Relaxed point defects in Ba5Nb2O10 (Cmc21)

Each is one defect in a periodic cell, named by the atoms that it adds and removes. Nearby atoms may have rearranged, and its site needn't be the most stable one. Unless it was free, the lattice is the bulk crystal's, which may come from another functional.

O in place of one Nb atom (Ba30Nb11O61, charge -2, atomic moments summing to 0.9 μB), loosely relaxed in r2SCAN:
102
Lattice="-9.0668 -5.3011 0 9.0668 -5.3011 0 0 0 18.1957" pbc="T T T"
O 0.008 -5.398 0.167
O 6.034 -5.432 0.177
O -4.563 -2.999 0.327
O 1.568 -8.259 0.375
O 1.486 -2.98 0.351
O 4.546 -3.007 0.405
O -1.462 -2.93 0.364
O -1.563 -8.271 0.51
Ba 5.959 -6.997 2.091
Ba -6.009 -6.898 2.051
Ba 0.039 -6.945 2.362
O 3.171 -6.127 2.387
O -3.427 -6.009 2.377
O 0.082 -0.739 2.4
Ba -3.041 -8.654 2.819
Ba 2.998 -8.706 2.808
Ba 0.026 -3.331 2.789
O 6.103 -5.493 4.439
O 1.279 -8.071 4.543
O -6.041 -5.478 4.45
O 0.085 -5.427 4.523
O -1.81 -2.864 4.496
O 4.184 -2.886 4.504
O -1.497 -7.817 4.579
O 4.51 -7.963 4.734
Ba 0.017 -10.513 4.849
Ba 2.931 -5.366 4.82
Ba -2.975 -5.34 4.83
O 1.382 -2.536 4.756
Nb 6.03 -7.063 5.516
Nb 2.982 -1.766 5.495
Nb -0.023 -7.083 5.911
Ba 2.979 -8.79 6.847
O -4.612 -6.418 6.793
O 1.563 -6.371 6.793
Ba -0.042 -3.614 6.776
Ba 6.021 -3.525 6.776
O -1.532 -1.219 6.813
O -0.188 -8.749 6.922
O -1.398 -6.08 6.867
O 4.816 -6.134 6.942
O -7.253 -6.079 6.992
O 2.827 -3.267 7.073
O -3.168 -3.269 7.172
Nb -5.974 -6.983 8.402
Nb 6.146 -7.002 8.446
Ba 2.963 -5.296 8.922
Ba 0.056 -10.485 8.969
O 6.46 -5.158 8.985
Ba -2.868 -5.397 9.054
O -4.445 -7.844 9.173
O 0.196 -7.043 9.215
O -5.729 -5.239 9.257
O -1.504 -2.522 9.46
O 1.444 -7.655 9.637
O 4.662 -7.305 9.622
O 1.687 -2.257 9.571
O 0.18 -5.645 9.653
Ba 5.957 -3.824 11.116
Ba -5.826 -3.523 11.146
Ba 0.279 -3.657 11.174
O -0.567 -9.991 11.506
O -2.788 -6.625 11.466
O 3.171 -4.483 11.487
O -3.255 -4.32 11.499
Ba -5.716 -7.153 11.82
Ba -0.16 -7.334 11.897
Ba -2.786 -1.82 11.908
O -6.077 -5.055 13.412
O -0.016 -5.082 13.469
O 5.986 -5.113 13.594
O 1.421 -2.577 13.618
O 1.659 -7.814 13.696
O 4.445 -7.803 13.686
O -1.379 -2.525 13.845
O -4.43 -7.829 13.931
Ba -2.935 -5.393 13.895
Ba 3.066 -5.333 13.93
O -1.505 -7.938 14.021
Ba 0.001 -0.006 13.996
Nb -6.006 -3.533 14.557
Nb 0.075 -3.549 14.609
Nb 6.041 -3.57 14.705
O -4.68 -4.341 15.927
O 1.67 -9.594 15.952
O -1.298 -4.37 16.015
O 1.388 -4.366 15.974
Ba 0.033 -7.151 16.138
O 4.696 -4.374 16.078
O 7.372 -4.437 16.12
Ba 3.041 -1.891 16.096
Ba -3.027 -1.836 16.077
O 3.048 -7.325 16.198
O 0.086 -2.045 16.208
O -2.99 -7.358 16.333
Nb -6.061 -3.607 17.511
Nb -0.011 -3.643 17.554
Nb 6.072 -3.633 17.634
Ba -3.038 -5.361 18.146
O -6.058 -5.426 18.186
Ba 3.033 -5.362 18.158
Ba 0.011 -0.077 18.167

O in place of one Nb atom (Ba30Nb11O61, charge -4, atomic moments summing to 0.9 μB), loosely relaxed in r2SCAN:
102
Lattice="-9.0668 -5.3011 0 9.0668 -5.3011 0 0 0 18.1957" pbc="T T T"
O 5.982 -5.467 0.204
O -0.057 -5.438 0.194
O 1.544 -8.283 0.349
O -4.574 -3.07 0.318
O 1.488 -3.096 0.427
O 4.536 -3.008 0.398
O -1.465 -2.932 0.445
O -1.586 -8.342 0.547
Ba 5.825 -7.049 2.113
Ba -6.089 -6.911 2.078
Ba 0.043 -7 2.341
O 3.149 -6.205 2.371
O -3.536 -5.964 2.382
O 0.349 -0.713 2.378
Ba 2.957 -8.808 2.812
Ba -3.123 -8.646 2.808
Ba -0.018 -3.344 2.831
O 6.046 -5.502 4.382
O -1.929 -2.877 4.431
O 1.233 -8.106 4.48
O -1.513 -7.822 4.478
O -6.061 -5.505 4.506
O 0.102 -5.431 4.491
O 4.046 -2.95 4.465
Ba 0.004 -10.517 4.836
O 4.438 -7.973 4.764
Ba 2.885 -5.431 4.807
Ba -3.066 -5.332 4.837
O 1.273 -2.47 4.783
Nb 5.968 -7.038 5.523
Nb 2.918 -1.809 5.533
Nb -0.064 -7.106 5.86
Ba -3.069 -8.798 6.744
O -4.61 -6.521 6.747
Ba -0.161 -3.573 6.739
O -1.548 -1.209 6.703
O 1.543 -6.483 6.763
O -1.467 -6.147 6.776
O -0.255 -8.756 6.857
Ba 2.973 -8.826 6.913
O 4.782 -6.055 6.91
O -7.229 -6.019 7.044
O 2.692 -3.242 7.111
O -3.206 -3.167 7.238
Nb -5.934 -6.951 8.438
Nb 6.185 -6.859 8.456
O 6.613 -4.996 8.79
Ba 2.713 -5.414 8.904
Ba 0.137 -10.399 9.025
O 0.056 -4.766 8.969
O -4.488 -7.95 9.159
O -5.437 -5.229 9.183
Ba -2.644 -5.537 9.266
O -1.444 -2.256 9.445
O 1.654 -8.054 9.61
O 1.757 -1.979 9.711
O 4.795 -6.924 9.771
O 0.11 -5.882 9.881
Ba 5.81 -4.03 11.005
Ba -5.536 -3.501 11.072
Ba 0.367 -3.607 11.197
O -2.616 -7.034 11.42
O 2.92 -4.402 11.507
O -3.128 -4.141 11.454
O -0.617 -10.192 11.579
Ba -0.103 -7.543 11.808
Ba -5.645 -7.15 11.846
Ba -2.57 -1.781 11.935
O -6.095 -5.017 13.342
O -0.035 -5.088 13.493
Ba -2.829 -5.453 13.616
O 5.877 -5.114 13.623
O 4.464 -7.79 13.696
O 1.662 -7.767 13.793
O 1.472 -2.577 13.759
Ba 3.052 -5.35 13.918
O -4.387 -7.77 13.982
O -1.354 -2.497 14.002
O -1.423 -8.041 14.061
Ba 0.03 -0.036 14.05
Nb -5.973 -3.534 14.527
Nb 0.092 -3.585 14.657
Nb 6.063 -3.57 14.702
O 1.67 -9.617 15.946
O -4.696 -4.367 15.91
O 1.372 -4.436 16.021
Ba 0.047 -7.143 16.124
O 7.33 -4.527 16.138
O -1.297 -4.373 16.066
O 4.662 -4.343 16.096
Ba -3.05 -1.866 16.076
Ba 3.052 -1.921 16.115
O 3.078 -7.333 16.221
O 0.144 -2.071 16.307
O -2.917 -7.395 16.354
Nb -6.085 -3.643 17.486
Nb -0.038 -3.664 17.607
Nb 6.05 -3.675 17.633
Ba -3.071 -5.392 18.135
O -6.085 -5.462 18.176
Ba 3.008 -5.389 18.157
Ba 0.001 -0.083 18.175

Nb in place of one O atom (Ba30Nb13O59, charge +1), loosely relaxed in r2SCAN:
102
Lattice="-9.0668 -5.3011 0 9.0668 -5.3011 0 0 0 18.1957" pbc="T T T"
Ba -3.003 -5.377 0.013
O 5.953 -5.435 0.038
O -0.071 -5.513 0.055
O -5.998 -5.437 0.098
O 1.569 -8.323 0.389
O -1.488 -3.053 0.431
O -4.552 -2.992 0.379
O -1.566 -8.368 0.465
O 1.445 -3.172 0.492
O 4.587 -2.923 0.47
Ba 6.128 -6.924 2.003
Ba 2.746 -1.693 2.026
Ba 0.023 -6.984 2.107
O 0.001 -0.953 2.332
O 2.957 -6.1 2.43
O -2.414 -5.909 2.523
Ba 3.119 -8.678 2.733
Ba -3.089 -8.544 2.8
Ba -0.123 -3.604 2.86
O -5.86 -5.584 4.337
O 5.976 -5.54 4.339
O -1.44 -8.259 4.648
O 0.235 -5.716 4.618
O 1.609 -2.707 4.623
O 1.553 -8.376 4.69
O -4.336 -2.842 4.661
Ba -0.03 -0.135 4.671
Ba 3.085 -5.288 4.778
O 4.434 -2.855 4.782
O -1.518 -2.655 4.802
Ba -2.951 -5.307 4.937
Nb -6.047 -7.061 5.509
Nb 6.024 -7.028 5.523
Nb 0.085 -7.553 5.582
Nb 0.241 -5.329 6.691
O -7.293 -6.073 6.85
O -1.491 -6.477 6.907
O 4.632 -6.285 6.91
O 7.288 -6.025 6.914
Ba -5.887 -3.609 6.924
Ba -3.083 -8.797 6.963
O -4.655 -6.335 6.96
O -2.963 -3.177 7.196
O 2.813 -3.243 7.19
O 0.225 -8.68 7.266
Ba -0.051 -2.594 7.251
Nb 0.054 -7.096 8.503
Nb -5.995 -6.939 8.483
Nb 5.983 -6.872 8.484
O 0.199 -5.035 8.791
Ba -2.975 -5.211 9.073
Ba 3.046 -5.182 9.178
O -5.951 -5.136 9.214
O 5.949 -5.089 9.232
Ba 0.023 -10.458 9.295
O -1.537 -2.153 9.478
O 1.509 -2.119 9.515
O -4.634 -7.685 9.558
O 4.613 -7.577 9.583
O -1.487 -7.372 9.644
O 1.525 -7.543 9.654
Ba 0.002 -3.769 11.118
Ba -2.894 -8.857 11.241
Ba -5.961 -3.588 11.21
O -2.654 -4.521 11.527
O -0.334 -9.786 11.623
O 2.542 -4.587 11.587
Ba 2.959 -2.016 11.931
Ba -2.879 -1.906 11.926
Ba 0.035 -7.181 11.995
O -6.046 -5.109 13.467
O 5.99 -5.084 13.538
O -0.011 -5.065 13.567
O 4.418 -7.875 13.677
O -4.391 -7.808 13.731
O 1.625 -7.868 13.812
O -1.623 -7.817 13.846
O -1.381 -2.465 13.86
O 1.411 -2.477 13.878
Ba 2.985 -5.359 14.024
Ba -2.962 -5.333 13.984
Ba 9.05 -5.308 14.055
Nb -6.006 -3.591 14.61
Nb 0.009 -3.525 14.669
Nb 6.019 -3.55 14.652
O -7.363 -4.388 16.014
O -4.67 -4.355 15.976
O 1.341 -4.376 16.04
O 7.373 -4.35 16.036
O -1.378 -4.335 16.023
O 4.643 -4.268 16.02
Ba -0.005 -7.154 16.076
Ba -3.027 -1.886 16.083
Ba 3.041 -1.84 16.063
O 3.055 -7.359 16.228
O -3.023 -7.328 16.293
O 0.017 -2.057 16.338
Nb -6.032 -3.635 17.541
Nb -0.022 -3.69 17.586
Nb 6.022 -3.597 17.583
Ba 3.024 -5.389 18.148
Ba -0.019 -0.038 18.094

Nb in place of one O atom (Ba30Nb13O59, charge +3), relaxed in r2SCAN:
102
Lattice="-9.0668 -5.3011 0 9.0668 -5.3011 0 0 0 18.1957" pbc="T T T"
Ba -2.967 -5.304 0.029
Ba 2.996 -5.308 0.104
O 0.013 -5.317 0.18
O -1.458 -8.14 0.339
O 1.566 -8.143 0.267
O 5.988 -5.182 0.337
O 1.549 -2.927 0.348
O -4.604 -2.759 0.306
O -1.452 -2.849 0.336
O -4.344 -7.868 0.454
Ba -6.27 -6.794 2.021
Ba -2.839 -1.666 2.103
Ba -0.035 -6.902 2.192
O 0.09 -0.791 2.371
O 2.452 -5.944 2.505
O -2.386 -5.737 2.482
Ba -2.972 -8.539 2.802
Ba 2.918 -8.516 2.78
Ba 0.009 -3.577 2.838
O 4.186 -2.846 4.349
O -5.998 -5.435 4.393
O 6.162 -5.427 4.4
O 4.572 -7.864 4.535
O -1.69 -2.773 4.593
O 1.447 -2.592 4.675
O 1.254 -8.129 4.788
Ba 0.006 -0.091 4.831
O -1.584 -7.827 4.89
Ba 2.921 -5.292 4.921
Ba -2.958 -5.232 4.915
O 0.079 -5.45 4.98
Nb -6.043 -7.053 5.415
Nb 6.035 -7.003 5.472
Nb -0.057 -7.173 5.8
O -4.628 -6.464 6.754
Ba -5.99 -3.605 6.845
O -7.362 -6.228 6.89
O 4.727 -6.168 6.876
Ba 5.974 -3.569 6.943
Ba -0.062 -3.468 6.933
O -1.651 -1.096 6.87
O -3.213 -3.302 7.046
O 2.91 -3.324 7.003
O -0.27 -8.648 7.328
O 1.49 -6.7 7.33
O -1.214 -6.237 7.405
Nb 5.931 -7.064 8.422
Nb 2.98 -1.766 8.366
Nb 0.105 -7.13 8.749
Ba 3.102 -5.145 8.892
Ba -0.078 -0.152 8.882
Ba -3.056 -5.371 9.034
O -5.847 -5.275 8.983
O 6.144 -5.293 9.168
O -4.571 -7.781 9.311
O -1.657 -2.563 9.322
O 4.426 -7.545 9.486
O 1.558 -2.369 9.493
O 0.464 -5.43 9.599
O 1.171 -8.265 9.972
O -1.309 -7.692 10.167
Ba -5.731 -4.016 11.101
Ba 5.724 -3.758 11.222
Ba -0.42 -3.659 11.189
O -3.066 -4.412 11.507
O 3.319 -4.58 11.592
Nb -0.227 -8.574 11.68
Ba 1.668 -6.335 11.887
Ba 2.896 -2.081 11.926
Ba 5.868 -7.115 11.971
O 1.235 -8.795 13.016
O -1.552 -8.448 13.279
O 3.681 -7.59 13.313
O 0.004 -5.252 13.581
O -5.737 -5.238 13.552
O -4.336 -7.958 13.773
O -1.5 -2.744 13.765
O 1.339 -2.633 13.778
Ba -2.966 -5.417 13.921
O 5.946 -5.355 13.928
Ba -0.133 -0.264 14.177
Ba 3.255 -5.128 14.404
Nb -6.139 -3.646 14.485
Nb -0.047 -3.677 14.645
Nb -2.881 -8.865 14.661
O 1.597 -9.551 15.821
O -4.68 -4.097 15.78
O 2.876 -7.267 16.046
O -1.634 -9.64 16.101
O -2.831 -7.277 16.123
O -1.345 -4.364 16.068
O 1.339 -4.344 16.064
Ba 3.063 -1.808 16.087
O 4.705 -4.172 16.208
O -0.017 -2.015 16.21
Ba -2.926 -1.823 16.2
Ba -0.014 -7.065 16.268
Nb 3.04 -8.75 17.448
Nb -3.021 -8.781 17.617
Nb 0.04 -3.562 17.579
Ba 0.01 -10.561 18.147
O -6.029 -5.267 18.1

Nb in place of one O atom (Ba30Nb13O59, charge +5), loosely relaxed in r2SCAN:
102
Lattice="-9.0668 -5.3011 0 9.0668 -5.3011 0 0 0 18.1957" pbc="T T T"
O -1.538 -8.135 0.111
Ba 3.03 -5.294 0.05
O 6.042 -5.274 0.072
Ba 0.026 -0.035 0.102
O -6.136 -5.333 0.212
O 0.08 -5.333 0.167
O -4.521 -3.003 0.441
O -1.456 -2.876 0.386
O 1.614 -8.085 0.522
O 1.456 -2.921 0.585
Ba -5.743 -7.041 1.986
Ba -0.272 -6.898 2.073
Ba 5.981 -6.903 2.131
O -2.899 -6.211 2.348
O 3.613 -5.8 2.465
O -0.654 -0.533 2.513
Ba 6.088 -3.6 2.714
Ba 2.997 -8.557 2.818
Ba -0.174 -3.206 2.833
O -6.016 -5.476 4.322
O -0.149 -5.452 4.514
O 1.647 -2.76 4.477
O 4.479 -2.684 4.544
O -1.465 -8.054 4.628
O 1.359 -7.967 4.684
O 6.06 -5.456 4.71
Ba -3.065 -5.357 4.787
Ba 2.987 -5.252 4.815
O -4.448 -2.712 4.8
Ba 8.973 -5.268 4.893
O -1.61 -2.7 5.054
Nb 2.997 -1.773 5.38
Nb -0.107 -7.06 5.518
Nb 5.942 -7.026 5.718
Ba -3.098 -8.789 6.78
O -7.334 -6.262 6.795
Ba -6.082 -3.661 6.847
O -4.671 -6.283 6.861
Ba 0.06 -3.555 6.947
O 3.058 -3.315 6.914
O 1.206 -6.286 6.967
O -0.11 -8.705 7.116
O -1.416 -6.468 7.075
O 4.798 -6.132 7.163
O -1.681 -1.017 7.337
O -3.352 -3.296 7.478
Nb -5.866 -7.059 8.329
Nb 0.039 -7.185 8.462
Ba 2.788 -5.335 8.683
Nb -2.909 -1.849 8.653
Ba -8.776 -5.359 8.831
O 1.686 -7.822 9.152
Ba -2.937 -5.398 9.21
O 1.628 -2.516 9.169
O -4.468 -7.888 9.328
O -5.989 -5.372 9.282
O -0.126 -5.53 9.419
O -1.712 -2.918 9.624
O 4.729 -6.873 9.921
O -0.956 -8.205 10.047
O 7.109 -5.508 10.356
Ba 3.201 -8.634 11.137
Ba 4.644 -4.453 11.134
Ba 0.438 -3.428 11.145
Nb -1.416 -9.4 11.522
O 2.33 -5.099 11.5
O -3.829 -4.812 11.591
Ba -5.713 -6.652 11.862
Ba 0.386 -6.689 11.94
Ba -2.7 -2.303 12.103
O 6.516 -5.04 12.986
O -1.503 -8.079 13.086
O -0.459 -4.767 13.386
O 4.613 -2.936 13.424
O -6.132 -4.991 13.675
O 1.421 -2.571 13.66
O 4.417 -7.707 13.766
O 1.588 -7.716 13.944
Ba -3.028 -5.261 14.078
Ba 2.953 -5.248 14.192
O -1.36 -2.18 14.193
Ba -8.837 -5.334 14.294
Nb -2.933 -8.85 14.384
Nb 3.064 -8.687 14.708
Nb 0.002 -3.422 14.674
O -2.917 -7.338 15.695
O 4.964 -4.534 15.676
O -1.557 -9.551 15.827
O 1.333 -4.322 15.997
Ba -6.059 -6.98 16.116
O -4.688 -4.288 16.06
O -1.323 -4.245 16.098
O 1.694 -9.52 16.156
Ba 0.093 -7.089 16.238
O 3.083 -7.239 16.319
Ba -3.038 -1.893 16.261
O 0.255 -1.949 16.347
Nb 6.139 -3.648 17.322
Nb -6.064 -3.552 17.65
Nb 0.039 -3.54 17.624
Ba -2.997 -5.332 18.092
O 4.607 -2.78 18.06

Nb in place of one O atom (Ba30Nb13O59, charge -1), loosely relaxed in r2SCAN:
102
Lattice="-9.0668 -5.3011 0 9.0668 -5.3011 0 0 0 18.1957" pbc="T T T"
Ba -3.029 -5.366 0.004
O 5.934 -5.443 0.009
O -0.113 -5.529 0.051
O -6.092 -5.429 0.072
O -4.525 -3.047 0.323
O 1.607 -8.219 0.438
O 4.573 -2.888 0.444
O -1.594 -8.411 0.491
O 1.463 -3.259 0.525
O -1.453 -3.005 0.454
Ba 6.01 -6.915 2.035
Ba 2.711 -1.659 2.053
Ba -0.106 -7.021 2.155
O 0.234 -0.839 2.336
O 3.533 -6.098 2.386
O -2.517 -5.858 2.487
Ba 3.141 -8.745 2.761
Ba -3.201 -8.6 2.839
Ba -0.147 -3.566 2.894
O -5.672 -5.634 4.363
O 6.129 -5.532 4.369
O -1.422 -8.095 4.484
O 0.403 -5.673 4.454
O 1.688 -2.662 4.506
O 1.561 -8.388 4.595
O -4.301 -2.809 4.649
Ba 3.092 -5.365 4.746
Ba -0.018 -0.055 4.722
O 4.459 -2.985 4.911
O -1.472 -2.67 4.857
Ba -2.867 -5.328 4.974
Nb 6.058 -7.026 5.546
Nb 3.058 -1.805 5.525
Nb 0.116 -7.476 5.574
Nb 0.499 -5.355 6.669
O -7.272 -6.098 6.817
O -1.4 -6.476 6.902
O 4.665 -6.263 6.893
Ba -5.911 -3.592 6.93
Ba -2.966 -8.768 6.992
O -4.61 -6.383 7.006
O 7.32 -6.019 6.955
O 0.176 -8.706 7.197
O 2.705 -3.295 7.179
O -2.967 -3.175 7.206
Ba -0.067 -2.663 7.3
Nb 0.119 -7.086 8.458
Nb -6.005 -6.987 8.468
Nb 6.007 -6.833 8.489
O 0.029 -5.039 8.854
Ba -2.903 -5.247 9.019
O -5.942 -5.192 9.224
Ba 3.024 -5.214 9.187
O 5.977 -5.056 9.232
Ba 0.061 -10.414 9.286
O -1.549 -2.151 9.515
O 1.48 -2.122 9.54
O -4.69 -7.798 9.553
O 4.597 -7.478 9.576
O 1.528 -7.711 9.66
O -1.452 -7.356 9.73
Ba -0.032 -3.79 11.079
Ba -2.893 -8.813 11.225
Ba -5.77 -3.647 11.186
O -3.016 -4.434 11.509
O -0.434 -9.875 11.649
O 2.457 -4.582 11.619
Ba 0.101 -7.225 11.934
Ba 2.926 -2.021 11.91
Ba -2.857 -1.828 11.919
O -6.129 -5.107 13.487
O -0.146 -5.066 13.547
O 5.875 -5.07 13.564
O 4.387 -7.862 13.69
O -4.437 -7.756 13.771
O -1.656 -7.835 13.79
O 1.355 -2.501 13.842
O 1.583 -7.84 13.865
Ba -2.998 -5.311 13.947
O -1.444 -2.453 13.913
Ba 2.978 -5.355 14.025
Ba 9.029 -5.304 14.053
Nb -6.035 -3.574 14.609
Nb 5.995 -3.521 14.65
Nb -0.035 -3.535 14.666
O 1.644 -9.633 16.04
O -4.716 -4.382 15.96
O 1.295 -4.413 16.01
O 7.338 -4.353 16.016
O 4.593 -4.231 16.036
Ba -0.038 -7.131 16.055
O -1.417 -4.31 16.055
Ba -3.064 -1.894 16.09
Ba 3.008 -1.837 16.059
O 3.062 -7.346 16.232
O -2.994 -7.322 16.289
O 0.061 -2.068 16.35
Nb -6.068 -3.624 17.545
Nb -0.026 -3.7 17.608
Nb 5.991 -3.601 17.586
Ba -0.041 -0.033 18.112
Ba 3.03 -5.414 18.163

Nb in place of one O atom (Ba30Nb13O59, charge -3), relaxed in r2SCAN:
102
Lattice="-9.0668 -5.3011 0 9.0668 -5.3011 0 0 0 18.1957" pbc="T T T"
O -5.931 -5.45 0.079
O 0.17 -5.435 0.109
O 6.107 -5.443 0.052
O -4.508 -2.979 0.346
O -1.54 -8.124 0.372
O 4.557 -2.996 0.398
O 1.619 -8.427 0.511
O -1.486 -3.128 0.474
O 1.42 -2.93 0.488
Ba 6.14 -6.913 2.033
Ba 0.241 -7 2.106
Ba -5.93 -6.969 2.151
O 2.947 -6.178 2.392
O -0.416 -0.799 2.371
O -3.419 -5.947 2.485
Ba -2.978 -8.653 2.625
Ba -5.769 -3.527 2.798
Ba -0.003 -3.444 2.866
O -1.46 -7.813 4.434
O 6.057 -5.493 4.403
O 1.613 -2.464 4.409
O 1.458 -8.352 4.501
O 0.298 -5.562 4.612
O -5.863 -5.489 4.608
Ba 0.111 -0.137 4.713
Ba 3.194 -5.335 4.762
O -1.581 -2.709 4.789
O -4.445 -2.642 4.766
Ba -2.978 -5.397 4.935
O 4.483 -2.945 4.853
Nb 0.103 -7.449 5.535
Nb 6.075 -6.993 5.57
Nb 3.076 -1.888 5.658
Nb 0.509 -5.285 6.703
O -1.36 -6.386 6.893
O 7.337 -6.006 6.934
Ba -5.921 -3.762 6.855
O 2.314 -3.668 6.94
Ba -2.965 -8.787 7.032
O -4.558 -6.216 6.984
O -7.384 -6.119 6.954
O 4.714 -6.129 7.012
O 0.111 -8.693 7.153
O -3.013 -3.13 7.224
Ba -0.119 -2.645 7.319
Nb -6.028 -7.047 8.343
Nb 0.075 -7.142 8.482
Nb 5.973 -6.824 8.539
O 0.23 -5.13 8.846
Ba -2.986 -5.227 8.997
Ba 3.045 -5.179 9.144
Ba 0.067 -10.486 9.318
O -5.83 -5.302 9.299
O 6.22 -5.098 9.334
O 4.378 -2.794 9.251
O -1.593 -2.292 9.516
O 1.435 -2.182 9.545
O 1.496 -7.778 9.594
O -1.501 -7.369 9.621
O 4.57 -7.394 9.658
Ba 0.06 -3.763 11.101
Ba -5.771 -3.695 11.188
Ba -2.885 -8.843 11.409
O -3.172 -4.505 11.497
O 2.523 -4.603 11.569
O -0.39 -9.837 11.658
Ba 3.02 -1.978 11.818
Ba 0.124 -7.257 11.997
Ba -2.877 -1.86 11.973
O -6.144 -5.089 13.487
O -0.085 -5.078 13.525
O -4.44 -7.852 13.678
O 4.365 -7.847 13.689
O 5.979 -5.156 13.667
O 1.322 -2.501 13.713
O -1.639 -7.767 13.76
O 1.589 -7.806 13.916
O -1.457 -2.543 13.911
Ba -2.996 -5.372 13.981
Ba 3.075 -5.32 14.013
Ba -0.035 -0.038 14.082
Nb -6.041 -3.575 14.633
Nb 0.015 -3.559 14.65
Nb -3.024 -8.815 14.781
O -1.478 -9.604 16.046
O -4.653 -4.319 15.96
O 1.384 -4.293 16.001
O 4.533 -4.33 16.049
Ba -0.04 -7.142 16.114
O -7.35 -4.38 16.054
O -1.32 -4.381 16.067
Ba -3.05 -1.895 16.087
Ba 3.074 -1.876 16.088
O -3.099 -7.174 16.195
O 3.036 -7.342 16.284
O -0.009 -2.035 16.308
Nb 6.066 -3.628 17.411
Nb -6.01 -3.643 17.569
Nb 0.004 -3.626 17.603
Ba -3.02 -5.437 18.186
Ba 3.072 -5.304 18.153
Ba -0.017 -0.022 18.152

Nb in place of one O atom (Ba30Nb13O59, charge +2, atomic moments summing to 2.7 μB), loosely relaxed in r2SCAN:
102
Lattice="-9.0668 -5.3011 0 9.0668 -5.3011 0 0 0 18.1957" pbc="T T T"
Ba 3.036 -5.358 0.08
O 5.924 -5.273 0.137
O -6.139 -5.296 0.242
O -0.108 -5.322 0.173
O -1.449 -8.252 0.324
O 1.606 -8.078 0.334
O -4.335 -7.943 0.311
O -1.419 -2.819 0.282
O 1.545 -2.973 0.401
O -4.547 -2.903 0.498
Ba -6.057 -6.969 2.073
Ba 6.248 -6.912 2.062
Ba -0.004 -6.89 2.154
O -0.185 -0.802 2.418
O -2.629 -6.001 2.475
O 2.49 -5.885 2.489
Ba -2.934 -8.594 2.767
Ba 2.951 -8.582 2.793
Ba 0.008 -3.492 2.807
O -6.089 -5.482 4.396
O 6.023 -5.478 4.387
O 4.289 -2.788 4.461
O -1.713 -2.81 4.599
O -4.512 -2.701 4.607
O 1.488 -2.676 4.678
O 1.298 -8.112 4.75
O -1.519 -8 4.839
O -0.015 -5.476 4.779
Ba -0.024 -0.055 4.847
Ba -3.003 -5.28 4.899
Ba 2.924 -5.281 4.904
Nb 5.999 -7.045 5.455
Nb 3.01 -1.768 5.459
Nb -0.047 -7.145 5.702
O -4.711 -6.369 6.827
O -1.702 -1.078 6.838
O -7.416 -6.249 6.93
O 4.659 -6.221 6.867
Ba -6.061 -3.581 6.901
Ba -0.107 -3.519 6.906
Ba 5.971 -3.528 6.954
O 2.926 -3.318 7.029
O -3.215 -3.328 7.074
O 1.385 -6.527 7.175
O -1.334 -6.294 7.22
O -0.138 -8.662 7.26
Nb 5.877 -7.062 8.393
Nb 2.921 -1.748 8.407
Nb -0.018 -7.123 8.651
Ba 3.017 -5.184 8.878
Ba -0.135 -0.148 8.866
Ba -3.099 -5.362 9.037
O 6.064 -5.278 9.117
O -5.95 -5.293 9.167
O -4.642 -7.788 9.344
O -1.672 -2.496 9.29
O 4.385 -7.563 9.465
O 0.232 -5.399 9.493
O 1.507 -2.435 9.488
O -1.508 -7.789 9.765
O 1.194 -8.117 9.85
Ba -0.432 -3.528 11.134
Ba -5.811 -3.859 11.19
Ba 5.671 -3.777 11.161
Nb -0.396 -8.531 11.461
O -3.102 -4.372 11.456
O 3.27 -4.699 11.595
Ba 5.928 -7.067 11.927
Ba 1.371 -6.211 11.854
Ba 2.905 -2.039 11.937
O -1.36 -8.516 13.299
O -0.221 -5.147 13.522
O -4.113 -7.733 13.567
O -6.114 -5.187 13.615
O -1.26 -2.475 13.686
O 1.683 -7.842 13.795
O 5.815 -5.215 13.765
O -4.531 -2.731 13.811
Ba -3.012 -5.25 13.927
O 1.6 -2.853 13.871
Ba 0.098 -0.143 14.21
Ba 3.223 -5.261 14.388
Nb -2.857 -8.819 14.556
Nb -0.016 -3.608 14.624
Nb -6.028 -3.582 14.66
O -2.682 -7.308 16.043
O 7.426 -4.425 16.006
O -1.388 -4.198 16.004
O 4.71 -4.049 16.021
O 1.68 -9.555 16.076
Ba -5.959 -7.044 16.149
O 1.27 -4.518 16.085
O -4.719 -4.424 16.107
Ba -2.953 -1.841 16.11
O 3.186 -7.295 16.239
Ba 0.109 -7.132 16.195
O 0.183 -2.018 16.188
Nb -2.962 -8.841 17.514
Nb -5.976 -3.551 17.606
Nb 0.068 -3.582 17.555
Ba -9.007 -5.322 18.174
Ba -2.93 -5.329 18.182
